Relaxed point defects in BaGaBO3F2 (P63/m)

Each is one defect in a periodic cell, named by the atoms that it adds and removes. Nearby atoms may have rearranged, and its site needn't be the most stable one. Unless it was free, the lattice is the bulk crystal's, which may come from another functional.

As in place of one F atom (AsB8Ba8F15Ga8O24, charge -2), loosely relaxed in r2SCAN:
64
Lattice="0 0 9.5788 9.7883 0 0 4.8942 8.4769 0" pbc="T T T"
Ba 4.898 0.004 0.035
Ba 7.177 4.285 0.005
Ba 2.571 4.357 0.007
Ba 4.931 8.337 0.006
As 9.788 2.842 0.076
F 4.856 2.863 0.462
F 7.333 7.022 0.462
F 12.281 7.09 0.464
Ga 9.79 2.829 2.348
O 1.702 0.262 2.429
O 6.52 0.271 2.408
O 3.85 1.276 2.402
O 6.714 2.636 2.429
Ga 4.87 2.818 2.439
O 4.124 4.521 2.431
O 6.261 5.551 2.431
O 11.162 5.586 2.43
O 4.3 6.886 2.426
O 9.208 6.935 2.403
Ga 7.361 7.05 2.433
Ga 12.24 7.093 2.436
B 2.474 1.406 2.491
B 7.321 1.397 2.491
B 4.895 5.653 2.45
B 9.784 5.679 2.492
O 8.657 1.26 2.652
O 1.925 2.629 2.658
O 9 4.593 2.662
F 4.869 2.841 4.392
F 9.788 2.823 4.391
F 7.341 7.041 4.388
F 12.265 7.082 4.391
Ba 9.816 0.096 4.801
Ba 7.413 4.172 4.798
Ba 12.137 4.213 4.796
Ba 9.788 8.475 4.784
F 4.896 5.65 5.148
F 7.254 1.344 5.187
F 2.548 1.375 5.191
F 9.77 5.759 5.186
O 10.429 1.592 7.041
O 8.395 2.885 7.039
O 10.533 4 7.035
O 5.45 1.597 7.106
B 4.864 2.83 7.122
O 5.645 3.962 7.126
Ga 4.894 5.654 7.079
O 12.841 5.846 7.12
B 7.353 7.038 7.121
B 12.253 7.088 7.115
O 5.982 7.151 7.126
O 10.892 7.201 7.095
O 8.13 8.162 7.1
Ga 2.457 1.396 7.176
Ga 7.32 1.408 7.172
O 3.498 2.947 7.159
Ga 9.796 5.672 7.172
O 7.931 5.797 7.157
O 13.041 8.21 7.152
B 9.787 2.826 7.312
F 4.891 5.654 9.047
F 2.637 1.251 9.085
F 7.118 1.313 9.082
F 9.827 5.911 9.077

As in place of one F atom (AsB8Ba8F15Ga8O24), loosely relaxed in r2SCAN:
64
Lattice="0 0 9.5788 9.7883 0 0 4.8942 8.4769 0" pbc="T T T"
F 7.3 7.061 0.431
F 12.296 7.127 0.422
F 4.91 2.797 0.486
As 9.804 3.282 0.465
O 9.051 4.56 1.81
B 9.83 5.655 2.154
O 11.188 5.541 2.287
O 1.719 0.244 2.418
O 6.5 0.221 2.409
O 3.924 1.191 2.416
O 4.17 4.445 2.433
O 6.291 5.498 2.418
B 4.92 5.592 2.433
O 4.313 6.816 2.385
O 9.194 6.84 2.407
Ga 7.352 7.018 2.383
Ga 12.254 7.058 2.405
B 7.327 1.311 2.542
Ga 9.957 2.42 2.543
O 6.79 2.576 2.497
Ga 4.935 2.75 2.479
B 2.569 1.323 2.566
O 8.667 1.06 2.707
O 2.024 2.521 2.866
F 9.665 3.018 4.306
F 4.866 2.793 4.424
F 7.338 7.04 4.357
F 12.252 7.018 4.358
Ba 7.332 4.244 4.794
Ba 12.2 4.272 4.814
Ba 9.774 8.423 4.812
Ba 4.906 8.415 4.864
F 7.293 1.364 5.203
F 4.901 5.669 5.154
F 9.74 5.69 5.178
F 2.374 1.342 5.318
O 5.462 1.62 7.149
B 4.848 2.839 7.136
O 8.36 2.952 7.084
O 5.603 3.995 7.135
O 10.515 4.002 7.083
Ga 4.897 5.706 7.092
O 12.844 5.855 7.141
B 12.242 7.094 7.128
O 5.971 7.211 7.143
O 10.881 7.199 7.08
Ga 7.316 1.417 7.154
O 3.482 2.938 7.185
B 9.732 2.876 7.169
Ga 9.773 5.695 7.152
O 7.914 5.852 7.154
B 7.344 7.095 7.193
O 13.027 8.217 7.162
Ga 2.398 1.43 7.26
O 10.334 1.638 7.277
O 8.11 8.226 7.275
F 7.264 1.369 9.093
F 4.938 5.803 9.082
F 9.814 5.886 9.066
F 2.409 1.463 9.214
Ba 7.065 4.282 9.5
Ba 2.75 4.388 9.539
Ba 4.902 0.035 9.571
Ba 14.638 8.434 9.572

As in place of one F atom (AsB8Ba8F15Ga8O24, charge +2), loosely relaxed in r2SCAN:
64
Lattice="0 0 9.5788 9.7883 0 0 4.8942 8.4769 0" pbc="T T T"
Ba 4.732 8.148 0.036
Ba 2.832 4.704 0.057
F 4.861 2.82 0.485
F 7.355 7.05 0.451
F 12.115 7.207 0.511
O 1.713 2.589 2.048
O 9.066 4.4 2.208
B 2.375 1.35 2.302
B 9.805 5.575 2.339
O 1.6 0.24 2.398
O 3.723 1.316 2.424
O 6.718 2.65 2.443
O 11.174 5.512 2.425
O 6.231 5.559 2.429
O 4.204 6.834 2.419
O 9.178 6.787 2.378
Ga 7.34 7.048 2.406
O 6.466 0.286 2.497
O 8.637 1.241 2.463
B 7.265 1.399 2.471
Ga 4.866 2.787 2.452
O 4.117 4.476 2.495
B 4.865 5.624 2.485
Ga 12.144 7.087 2.524
Ga 9.693 2.719 2.564
F 4.832 2.759 4.409
F 9.853 2.812 4.407
F 7.339 7.114 4.359
F 12.21 7.078 4.451
Ba 4.862 0.002 4.819
Ba 7.321 4.266 4.797
Ba 12.265 4.301 4.804
Ba 14.64 8.411 4.775
F 4.92 5.656 5.116
F 7.345 1.459 5.226
F 9.725 5.738 5.15
F 2.268 1.477 5.258
O 10.55 4.023 6.928
Ga 4.98 5.669 7.048
Ga 2.458 1.45 7.122
B 9.776 2.942 7.131
O 8.425 2.963 7.145
O 5.656 3.953 7.099
Ga 9.782 5.7 7.117
B 12.273 7.108 7.14
O 5.97 7.235 7.096
Ga 7.331 1.444 7.185
O 5.482 1.588 7.219
B 4.889 2.82 7.207
O 7.933 5.893 7.18
O 12.925 5.89 7.16
B 7.337 7.122 7.179
O 10.904 7.174 7.169
O 13.03 8.251 7.165
O 3.512 2.922 7.319
O 8.105 8.269 7.255
O 10.435 1.749 7.566
F 5.144 5.637 9.047
F 7.387 1.465 9.145
F 9.83 5.522 9.07
F 2.234 1.223 9.403
As 10.661 2.513 9.573
Ba 7.292 4.25 9.575
Ba 9.797 8.467 9.573

As in place of one F atom (AsB8Ba8F15Ga8O24, charge -1, atomic moments summing to 0.6 μB), loosely relaxed in r2SCAN:
64
Lattice="0 0 9.5788 9.7883 0 0 4.8942 8.4769 0" pbc="T T T"
Ba 2.663 4.387 0.009
Ba 4.901 8.339 0.009
Ba 9.78 8.46 0.012
As 9.841 2.914 0.13
F 7.33 7.024 0.441
F 12.273 7.095 0.444
F 4.875 2.836 0.461
O 1.696 0.265 2.405
O 6.529 0.273 2.4
O 3.852 1.271 2.411
O 6.736 2.636 2.434
O 4.143 4.506 2.428
B 4.904 5.647 2.44
O 6.271 5.554 2.42
O 11.168 5.577 2.411
O 4.296 6.874 2.403
O 9.212 6.93 2.385
Ga 7.365 7.057 2.414
Ga 12.235 7.091 2.43
B 2.478 1.399 2.503
B 7.333 1.393 2.481
Ga 4.889 2.801 2.453
Ga 9.799 2.825 2.45
B 9.792 5.68 2.471
O 8.678 1.249 2.615
O 9.007 4.584 2.622
O 1.922 2.617 2.694
F 4.874 2.838 4.401
F 9.759 2.829 4.432
F 7.343 7.054 4.369
F 12.262 7.073 4.379
Ba 4.886 -0.001 4.785
Ba 9.809 0.06 4.781
Ba 7.376 4.205 4.787
Ba 12.177 4.235 4.797
F 7.26 1.339 5.179
F 2.513 1.384 5.214
F 4.896 5.655 5.154
F 9.767 5.769 5.182
O 8.383 2.895 7.022
O 10.518 3.989 6.992
Ga 7.31 1.404 7.148
O 5.45 1.603 7.12
O 10.398 1.589 7.074
B 4.856 2.833 7.144
B 9.768 2.83 7.15
Ga 4.904 5.673 7.078
O 12.85 5.843 7.146
B 7.351 7.054 7.132
B 12.249 7.081 7.143
O 5.98 7.175 7.122
O 10.885 7.185 7.147
O 8.132 8.175 7.126
Ga 2.445 1.4 7.182
O 3.49 2.943 7.187
O 5.63 3.973 7.158
Ga 9.785 5.669 7.153
O 7.923 5.808 7.162
O 13.031 8.206 7.153
F 2.54 1.26 9.109
F 7.176 1.334 9.076
F 4.938 5.716 9.075
F 9.806 5.76 9.092
Ba 7.156 4.277 9.576

As in place of one F atom (AsB8Ba8F15Ga8O24, charge +1, atomic moments summing to 0.6 μB), loosely relaxed in r2SCAN:
64
Lattice="0 0 9.5788 9.7883 0 0 4.8942 8.4769 0" pbc="T T T"
F 4.928 2.816 0.449
F 12.279 7.116 0.407
F 7.281 7.132 0.461
As 9.648 3.317 0.661
O 8.984 4.617 1.81
B 9.793 5.705 2.169
O 11.145 5.55 2.261
O 6.503 0.22 2.401
O 3.976 1.189 2.377
Ga 4.984 2.766 2.447
O 4.194 4.45 2.402
O 6.302 5.531 2.409
B 4.927 5.603 2.42
O 4.312 6.822 2.377
O 9.158 6.872 2.447
Ga 7.314 7.084 2.416
Ga 12.253 7.052 2.396
O 1.704 0.356 2.451
B 7.343 1.3 2.511
B 2.644 1.386 2.513
O 6.844 2.579 2.456
Ga 10.082 2.221 2.631
O 8.683 1.001 2.663
O 2.125 2.622 2.721
F 9.747 2.879 4.341
F 12.231 7.011 4.345
F 4.909 2.782 4.386
F 7.304 7.084 4.368
Ba 7.36 4.224 4.767
Ba 12.23 4.259 4.791
Ba 9.778 8.441 4.816
Ba 4.851 8.37 4.913
F 4.901 5.649 5.124
F 7.324 1.386 5.231
F 9.752 5.621 5.187
F 2.363 1.379 5.288
Ga 4.87 5.677 7.045
B 4.865 2.83 7.147
O 8.377 2.998 7.121
O 5.614 3.991 7.109
O 12.824 5.859 7.107
B 12.215 7.096 7.133
O 10.855 7.196 7.095
Ga 2.379 1.453 7.236
Ga 7.343 1.453 7.181
O 5.491 1.618 7.202
O 10.309 1.618 7.239
O 3.5 2.931 7.186
B 9.745 2.873 7.173
O 10.551 3.985 7.164
Ga 9.781 5.676 7.154
O 7.929 5.871 7.153
B 7.334 7.101 7.194
O 5.954 7.174 7.157
O 12.995 8.223 7.195
O 8.07 8.25 7.292
F 7.403 1.463 9.142
F 4.852 5.758 9.069
F 9.824 5.819 9.087
F 2.302 1.563 9.213
Ba 7.002 4.397 9.429
Ba 2.714 4.366 9.532
Ba 4.841 8.373 9.531
Ba 4.931 0.038 9.561

As in place of one F atom (AsB8Ba8F15Ga8O24, charge +3, atomic moments summing to 0.6 μB), loosely relaxed in r2SCAN:
64
Lattice="0 0 9.5788 9.7883 0 0 4.8942 8.4769 0" pbc="T T T"
Ba 4.902 0.051 0.012
Ba 7.193 4.267 0.045
Ba 4.845 8.319 0.069
Ba 2.847 4.451 0.209
F 7.423 7.068 0.422
F 4.929 2.8 0.514
F 12.177 7.109 0.471
O 1.638 0.262 2.394
O 6.606 0.313 2.417
O 3.769 1.317 2.414
B 2.405 1.386 2.422
O 1.782 2.643 2.442
O 11.199 5.504 2.427
O 6.281 5.592 2.385
B 9.837 5.613 2.431
O 9.229 6.829 2.382
O 4.255 6.852 2.401
Ga 7.389 7.087 2.378
O 8.754 1.37 2.461
B 7.354 1.45 2.472
O 6.764 2.679 2.483
Ga 4.914 2.766 2.499
O 9.065 4.442 2.466
O 4.194 4.482 2.532
B 4.919 5.65 2.454
Ga 12.19 7.079 2.459
Ga 9.796 2.817 2.647
F 7.34 7.064 4.343
F 4.864 2.764 4.441
F 12.211 7.014 4.395
Ba 2.596 4.303 4.823
Ba 7.146 4.326 4.774
Ba 4.862 8.294 4.769
Ba 9.766 8.464 4.777
F 9.846 2.746 4.932
F 7.278 1.219 5.133
F 2.356 1.393 5.235
F 4.859 5.656 5.237
F 9.728 5.655 5.185
B 9.617 2.799 6.394
O 8.298 2.889 6.766
O 10.375 3.971 6.991
Ga 2.484 1.357 7.144
Ga 7.279 1.372 7.094
Ga 9.705 5.757 7.092
O 5.444 1.59 7.196
O 10.348 1.734 7.173
B 4.846 2.826 7.214
O 3.468 2.916 7.238
O 5.603 3.974 7.234
Ga 4.884 5.672 7.2
B 7.315 7.059 7.219
B 12.224 7.054 7.247
O 5.949 7.193 7.18
O 8.129 8.161 7.181
O 12.994 8.183 7.21
O 7.888 5.808 7.269
O 12.824 5.814 7.27
O 10.846 7.159 7.269
As 10.206 3.059 8.6
F 7.496 1.56 9.049
F 2.244 1.332 9.108
F 9.887 5.183 9.096
F 4.995 5.725 9.198

As in place of one F atom (AsB16Ba16F31Ga16O48, charge +4), relaxed in r2SCAN:
128
Lattice="-7.3413 -4.2385 -9.5788 -7.3413 -4.2385 9.5788 -12.2354 4.2385 0" pbc="T T T"
O -8.386 -2.848 -7.396
B -9.766 -2.781 -7.276
O -10.506 -3.935 -7.237
O -13.296 -2.949 -7.159
O -10.387 -1.564 -7.197
Ga -17.115 -1.403 -7.168
Ga -12.244 -1.422 -7.162
O -17.936 0.265 -7.198
B -14.663 -2.852 -7.105
O -15.275 -1.627 -7.145
F -9.811 -5.626 -5.211
F -17.141 -1.41 -5.21
F -12.238 -1.396 -5.209
F -7.338 -1.41 -5.155
Ba -12.035 -4.112 -4.862
Ba -19.561 -0.034 -4.754
Ba -14.715 0.027 -4.795
Ba -9.811 0.035 -4.752
F -19.618 -2.822 -4.37
F -9.728 -2.796 -4.373
F -4.914 -2.807 -4.37
F -14.649 -2.868 -4.349
B -14.689 -5.652 -3.278
O -14.144 -6.845 -2.557
O -15.988 -5.523 -2.553
O -13.92 -4.589 -2.547
Ga -24.41 -2.832 -2.477
Ga -14.701 -2.763 -2.456
B -9.808 -5.643 -2.395
O -11.185 -5.534 -2.379
O -18.816 -4.501 -2.376
O -9.033 -4.513 -2.385
Ga -19.628 -2.823 -2.41
Ga -9.731 -2.791 -2.407
Ga -4.907 -2.819 -2.406
O -21.472 -2.651 -2.416
O -16.528 -2.651 -2.366
O -11.596 -2.664 -2.368
O -6.759 -2.655 -2.397
B -17.143 -1.412 -2.389
B -7.325 -1.403 -2.399
O -18.513 -1.338 -2.39
O -8.693 -1.264 -2.406
O -3.813 -1.309 -2.402
O -16.373 -0.279 -2.401
O -11.454 -0.294 -2.393
O -6.53 -0.283 -2.39
Ga -12.243 1.379 -2.399
O -14.084 1.582 -2.387
B -14.685 2.814 -2.394
B -12.207 -1.434 -2.344
O -13.586 -1.342 -2.269
As -14.664 -5.65 -1.147
F -16.704 -6.829 -0.54
F -12.725 -6.743 -0.544
F -14.69 -3.363 -0.537
F -19.66 -2.798 -0.43
F -9.681 -2.767 -0.416
F -4.907 -2.81 -0.435
F -12.245 1.337 -0.418
F -7.343 1.375 -0.416
Ba -21.981 -4.31 0.022
Ba -19.557 -0.022 -0.026
Ba -9.795 0.027 -0.013
Ba -4.919 -0.023 -0.016
Ba -14.722 0.064 0.016
Ba -17.418 -4.08 0.091
Ba -11.917 -4.051 0.105
Ba -12.252 3.902 0.108
F -19.579 -5.694 0.432
F -9.81 -5.664 0.434
F -17.122 -1.408 0.423
F -12.271 -1.392 0.44
F -7.322 -1.409 0.39
F -14.705 2.809 0.435
F -9.753 2.855 0.439
O -12.896 -5.834 2.218
O -15.415 -4.022 2.2
B -12.281 -7.075 2.326
B -14.656 -2.866 2.311
O -15.27 -1.642 2.341
Ga -7.337 -1.406 2.254
O -20.344 -3.966 2.373
O -10.5 -3.953 2.448
O -13.291 -2.958 2.379
O -23.15 -2.921 2.358
O -18.212 -2.899 2.423
B -19.586 -2.823 2.401
O -20.193 -1.593 2.391
O -10.398 -1.58 2.402
Ga -22.036 -1.438 2.398
Ga -17.108 -1.398 2.398
Ga -12.254 -1.415 2.405
Ga -2.471 -1.42 2.42
O -17.925 0.266 2.402
O -13.017 0.271 2.439
O -15.798 1.323 2.423
O -10.878 1.333 2.376
B -12.251 1.406 2.418
O -12.862 2.637 2.42
B -9.767 -2.793 2.49
B -4.929 -2.835 2.466
Ga -14.676 -5.647 2.574
O -8.39 -2.856 2.584
O -5.544 -1.596 2.558
O -8.083 0.232 2.559
F -22.037 -1.457 4.36
F -17.088 -1.403 4.356
F -12.243 -1.443 4.373
Ba -19.578 -0.219 4.709
Ba -9.977 0.104 4.719
Ba -12.23 -4.235 4.82
Ba -14.67 -0.053 4.782
F -7.341 -1.405 4.937
F -19.578 -2.86 5.219
F -14.691 -2.856 5.227
F -9.764 -2.783 5.222
F -4.951 -2.845 5.214
Ga -9.823 -2.873 7.122
O -9.012 -4.519 7.199
Ga -14.682 -2.85 7.193
O -16.531 -2.631 7.203
B -17.148 -1.415 7.247
B -12.239 -1.404 7.226
O -18.52 -1.327 7.214
O -13.604 -1.331 7.195
O -11.619 -2.64 7.286
O -16.391 -0.259 7.327

Mn in place of one B atom (B7Ba8F16Ga8MnO24, charge +4, atomic moments summing to 1.9 μB), loosely relaxed in r2SCAN:
64
Lattice="0 0 9.5788 9.7883 0 0 4.8942 8.4769 0" pbc="T T T"
F 2.451 1.388 0.251
F 12.239 7.063 0.416
F 5.03 2.815 0.511
F 9.756 2.965 0.545
F 7.252 6.953 0.526
Mn 2.405 1.419 1.999
O 1.709 0.045 2.449
O 6.589 0.28 2.375
O 8.829 1.173 2.352
B 7.457 1.319 2.368
O 3.977 1.426 2.442
O 7.038 2.644 2.378
O 1.688 2.793 2.393
Ga 9.321 2.973 2.399
Ga 5.217 3.099 2.382
O 3.956 4.482 2.359
O 8.859 4.78 2.384
O 6.133 5.28 2.384
O 11.146 5.548 2.376
B 4.779 5.586 2.373
B 9.813 5.793 2.372
Ga 7.454 6.596 2.389
O 4.313 6.86 2.37
O 9.266 7.056 2.353
Ga 12.247 7.056 2.387
F 9.71 2.937 4.248
F 5.039 2.861 4.258
F 7.307 6.936 4.254
F 12.24 7.062 4.336
Ba 14.612 8.398 4.733
Ba 9.885 8.463 4.738
Ba 12.208 4.34 4.759
Ba 7.339 4.236 4.926
F 2.435 1.406 5.073
F 7.386 1.402 5.214
F 4.865 5.627 5.216
F 9.778 5.707 5.222
Ga 2.456 1.413 6.939
Ga 7.368 1.395 7.141
O 5.505 1.56 7.126
O 10.554 3.998 7.133
Ga 4.865 5.626 7.142
O 12.793 5.813 7.136
B 12.242 7.067 7.128
O 5.946 7.157 7.14
O 10.884 7.213 7.14
O 13.046 8.174 7.137
B 4.882 2.776 7.209
B 9.832 2.842 7.219
O 8.471 2.901 7.176
O 5.628 3.921 7.172
Ga 9.784 5.711 7.151
O 7.925 5.872 7.173
B 7.306 7.087 7.218
O 10.474 1.627 7.34
O 3.51 2.845 7.322
O 8.045 8.248 7.335
F 7.376 1.389 9.079
F 4.855 5.631 9.079
F 9.791 5.706 9.085
Ba 7.335 4.229 9.412
Ba 12.204 4.398 9.514
Ba 14.566 8.356 9.525
Ba 9.939 8.45 9.542

Mn in place of one B atom (B7Ba8F16Ga8MnO24, charge +2, atomic moments summing to 1.9 μB), loosely relaxed in r2SCAN:
64
Lattice="0 0 9.5788 9.7883 0 0 4.8942 8.4769 0" pbc="T T T"
F 2.445 1.413 0.182
F 12.238 7.065 0.418
F 4.93 2.825 0.46
F 9.773 2.864 0.46
F 7.328 7.036 0.461
Mn 2.442 1.416 1.954
O 1.578 0.084 2.415
O 6.589 0.282 2.384
O 8.772 1.249 2.372
O 4.03 1.321 2.41
B 7.402 1.378 2.378
O 6.895 2.659 2.376
O 1.735 2.838 2.412
Ga 9.569 2.923 2.382
Ga 5.086 2.967 2.384
O 4.041 4.497 2.373
O 8.932 4.644 2.378
O 6.201 5.415 2.376
B 4.839 5.618 2.378
O 11.148 5.561 2.382
B 9.792 5.719 2.379
Ga 7.374 6.826 2.385
O 4.295 6.87 2.383
O 9.222 6.972 2.374
Ga 12.238 7.063 2.404
F 4.949 2.841 4.301
F 9.747 2.865 4.299
F 7.334 7.008 4.303
F 12.238 7.066 4.36
Ba 12.229 4.316 4.788
Ba 9.858 8.444 4.786
Ba 14.622 8.433 4.788
Ba 7.345 4.236 4.87
F 2.446 1.41 5.117
F 7.354 1.413 5.193
F 4.894 5.636 5.19
F 9.781 5.659 5.191
Ga 2.447 1.411 6.984
Ga 7.356 1.408 7.14
Ga 4.889 5.638 7.137
Ga 9.786 5.662 7.137
O 12.827 5.823 7.141
B 12.238 7.062 7.13
O 10.869 7.173 7.142
O 13.017 8.192 7.141
O 5.501 1.567 7.16
B 4.89 2.79 7.212
B 9.821 2.836 7.212
O 8.453 2.906 7.173
O 5.636 3.938 7.173
O 10.575 3.976 7.159
O 7.939 5.865 7.174
B 7.317 7.085 7.211
O 5.951 7.167 7.16
O 10.45 1.604 7.299
O 3.507 2.861 7.296
O 8.069 8.246 7.295
F 7.358 1.395 9.108
F 4.877 5.642 9.106
F 9.794 5.668 9.105
Ba 7.343 4.238 9.482
Ba 12.215 4.391 9.499
Ba 9.934 8.419 9.503
Ba 14.562 8.379 9.501

Mn in place of one B atom (B7Ba8F16Ga8MnO24, atomic moments summing to 3.7 μB), loosely relaxed in r2SCAN:
64
Lattice="0 0 9.5788 9.7883 0 0 4.8942 8.4769 0" pbc="T T T"
Ba 4.924 0.02 0.019
Ba 12.226 4.269 0.023
Ba 4.875 8.415 0.013
F 5.015 2.921 0.409
F 9.709 2.881 0.421
F 7.373 6.918 0.416
F 12.219 7.088 0.418
O 6.636 0.315 2.394
O 8.804 1.304 2.391
Mn 2.379 1.353 2.394
O 4.139 1.367 2.391
B 7.436 1.422 2.392
O 6.909 2.688 2.392
Ga 5.074 2.928 2.394
O 1.75 3.014 2.393
Ga 9.687 2.953 2.39
O 4.035 4.464 2.396
O 8.93 4.649 2.394
O 6.176 5.384 2.394
B 4.816 5.587 2.394
O 11.115 5.619 2.392
B 9.761 5.744 2.393
O 4.238 6.818 2.394
Ga 7.317 6.833 2.391
O 9.174 6.983 2.393
Ga 12.216 7.085 2.395
O 6.3 8.345 2.397
F 5.013 2.915 4.378
F 9.709 2.879 4.36
F 7.374 6.912 4.367
F 12.218 7.085 4.372
Ba 4.926 0.024 4.77
Ba 12.228 4.268 4.767
Ba 4.871 8.418 4.777
Ba 7.348 4.227 4.871
F 2.441 1.398 5.166
F 7.357 1.378 5.223
F 4.859 5.666 5.222
F 9.828 5.668 5.223
Ga 2.444 1.406 7.185
Ga 7.354 1.392 7.182
O 5.505 1.592 7.185
O 10.395 1.586 7.184
B 4.896 2.821 7.183
B 9.795 2.823 7.183
O 3.523 2.907 7.184
O 8.422 2.911 7.184
O 5.654 3.966 7.183
O 10.559 3.961 7.182
Ga 4.876 5.651 7.182
Ga 9.812 5.666 7.183
O 7.961 5.831 7.182
O 12.812 5.82 7.183
O 5.978 7.15 7.181
B 7.348 7.06 7.181
B 12.236 7.065 7.183
O 10.871 7.193 7.183
O 8.111 8.205 7.182
O 13.03 8.184 7.184
F 7.356 1.378 9.141
F 4.858 5.665 9.141
F 9.829 5.669 9.141
F 2.443 1.397 9.203
Ba 7.352 4.236 9.5

Mn in place of one B atom (B7Ba8F16Ga8MnO24, charge -2, atomic moments summing to 3.8 μB), loosely relaxed in r2SCAN:
64
Lattice="0 0 9.5788 9.7883 0 0 4.8942 8.4769 0" pbc="T T T"
Ba 4.942 0.056 0.033
Ba 7.343 4.2 0.06
Ba 14.618 8.463 0.075
F 9.686 2.846 0.264
F 7.504 7.265 0.285
F 12.164 7.034 0.402
F 4.959 2.911 0.454
O 6.439 5.692 2.121
Mn 2.21 1.696 2.222
O 2.954 3.346 2.186
O 4.25 6.702 2.262
O 9.243 6.808 2.317
Ga 7.451 7.224 2.277
O 1.339 0.073 2.36
O 6.563 0.156 2.409
O 3.968 0.968 2.377
B 7.262 1.345 2.435
O 8.616 1.293 2.408
O 8.988 4.438 2.392
O 11.146 5.46 2.416
B 9.773 5.556 2.378
Ga 12.226 6.958 2.391
O 6.615 2.548 2.473
Ga 4.73 2.744 2.48
Ga 9.85 2.749 2.456
B 5.116 5.651 2.504
O 4.768 4.544 3.187
F 7.401 7.073 4.291
F 12.278 6.989 4.361
F 4.761 2.521 4.539
F 9.604 2.844 4.518
Ba 7.201 4.239 4.646
Ba 9.773 0.041 4.708
Ba 2.502 4.228 4.749
Ba 9.765 8.404 4.722
F 7.287 1.343 5.22
F 2.334 1.408 5.225
F 9.745 5.638 5.178
F 4.996 5.884 5.341
O 10.51 3.96 7.136
Ga 9.735 5.647 7.124
O 10.846 7.14 7.134
Ga 2.39 1.413 7.188
Ga 7.313 1.409 7.164
O 5.471 1.61 7.231
O 10.33 1.592 7.187
B 4.857 2.835 7.18
B 9.732 2.828 7.153
O 3.481 2.915 7.187
O 8.362 2.933 7.161
O 5.609 3.983 7.15
Ga 4.906 5.705 7.241
O 12.832 5.829 7.168
O 7.896 5.857 7.172
B 7.329 7.104 7.248
B 12.214 7.055 7.157
O 8.111 8.232 7.174
O 12.976 8.194 7.188
O 5.97 7.23 7.353
F 7.336 1.392 9.143
F 9.762 5.656 9.091
F 2.389 1.473 9.177
F 4.844 5.628 9.169
Ba 12.148 4.306 9.472

Mn in place of one B atom (B7Ba8F16Ga8MnO24, charge -4, atomic moments summing to 3.8 μB), loosely relaxed in r2SCAN:
64
Lattice="0 0 9.5788 9.7883 0 0 4.8942 8.4769 0" pbc="T T T"
Ba 9.653 8.449 0.001
Ba 7.435 4.097 0.065
F 10.093 2.875 0.197
F 2.287 0.948 0.344
F 7.415 6.757 0.32
F 12.219 7.18 0.412
F 4.83 2.811 0.463
O 8.361 1.795 1.499
B 7.237 1.582 2.204
Ga 9.925 2.669 2.261
O 9.164 4.424 2.284
B 9.888 5.584 2.338
O 11.264 5.582 2.343
O 4.346 6.876 2.31
Mn 2.298 1.032 2.449
O 2.021 2.937 2.391
O 4.148 4.552 2.409
O 6.317 5.532 2.447
B 4.956 5.648 2.393
O 9.252 6.78 2.409
Ga 7.366 7.117 2.388
Ga 12.299 7.11 2.392
O 6.734 0.338 2.507
O 4.159 1.113 2.456
Ga 4.74 2.813 2.471
O 0.49 0.847 2.628
O 6.574 2.734 2.559
F 9.666 2.833 4.312
F 4.782 2.905 4.441
F 12.299 7.042 4.36
F 7.398 6.91 4.572
Ba 7.432 4.249 4.715
Ba 12.173 4.173 4.732
Ba 9.713 8.468 4.78
Ba 4.996 8.403 4.983
F 2.494 1.418 5.169
F 7.381 1.467 5.154
F 4.855 5.619 5.195
F 9.869 5.642 5.204
O 5.374 1.696 6.903
B 5.085 3.036 6.977
O 3.891 3.673 6.958
Ga 7.236 1.53 7.083
O 6.124 3.925 7.125
O 10.598 3.897 7.119
O 10.354 1.489 7.162
B 9.826 2.737 7.187
O 8.467 2.898 7.247
Ga 4.837 5.422 7.164
Ga 9.843 5.608 7.183
O 8.01 5.702 7.201
O 5.954 6.943 7.23
B 7.339 6.914 7.205
O 10.806 7.218 7.165
B 12.183 7.172 7.202
O 8.057 8.056 7.181
O 12.916 8.327 7.16
O 12.808 5.982 7.27
Ga 2.595 1.505 7.447
F 6.946 1.436 8.975
F 4.9 5.455 9.147
F 9.924 5.626 9.131
Ba 14.609 8.436 9.527
Ba 2.524 4.18 9.558

Mn in place of one B atom (B7Ba8F16Ga8MnO24, charge -3, atomic moments summing to 2.9 μB), loosely relaxed in r2SCAN:
64
Lattice="0 0 9.5788 9.7883 0 0 4.8942 8.4769 0" pbc="T T T"
Ba 7.333 4.19 0.046
Ba 4.928 0.094 0.073
Ba 9.741 0.054 0.104
F 9.606 2.872 0.059
F 7.507 7.248 0.278
F 4.997 2.883 0.423
F 12.169 7.027 0.414
O 6.451 5.715 2.118
O 3.016 3.369 2.162
Mn 2.194 1.737 2.273
O 4.259 6.69 2.282
O 9.243 6.813 2.319
Ga 7.459 7.256 2.282
O 1.342 0.084 2.369
O 6.584 0.149 2.428
O 3.985 0.972 2.411
B 7.273 1.345 2.446
O 8.624 1.304 2.405
Ga 9.902 2.756 2.436
O 8.976 4.44 2.36
O 11.135 5.456 2.403
B 9.761 5.554 2.362
Ga 12.235 6.944 2.397
O 6.617 2.542 2.488
Ga 4.731 2.74 2.493
B 5.14 5.653 2.533
O 4.83 4.557 3.243
F 7.407 7.061 4.306
F 12.269 6.958 4.364
F 9.529 2.877 4.547
F 4.779 2.53 4.581
Ba 7.201 4.247 4.647
Ba 9.789 0.086 4.679
Ba 2.485 4.163 4.694
Ba 9.761 8.411 4.709
F 7.273 1.306 5.22
F 9.732 5.652 5.178
F 2.387 1.343 5.261
F 5.004 5.941 5.371
O 10.329 1.595 7.145
B 9.717 2.827 7.139
O 8.345 2.923 7.128
O 5.596 3.995 7.137
O 10.494 3.962 7.114
Ga 9.738 5.652 7.125
O 10.844 7.148 7.126
Ga 2.395 1.397 7.187
Ga 7.309 1.396 7.164
O 5.469 1.618 7.224
B 4.85 2.842 7.168
O 3.476 2.915 7.179
O 7.892 5.84 7.179
O 12.815 5.821 7.185
B 12.211 7.05 7.162
O 8.125 8.21 7.198
O 12.979 8.184 7.193
Ga 4.886 5.717 7.256
B 7.333 7.092 7.277
O 5.978 7.225 7.401
F 7.318 1.371 9.137
F 2.374 1.452 9.124
F 9.768 5.684 9.088
F 4.831 5.612 9.18
Ba 12.1 4.24 9.487
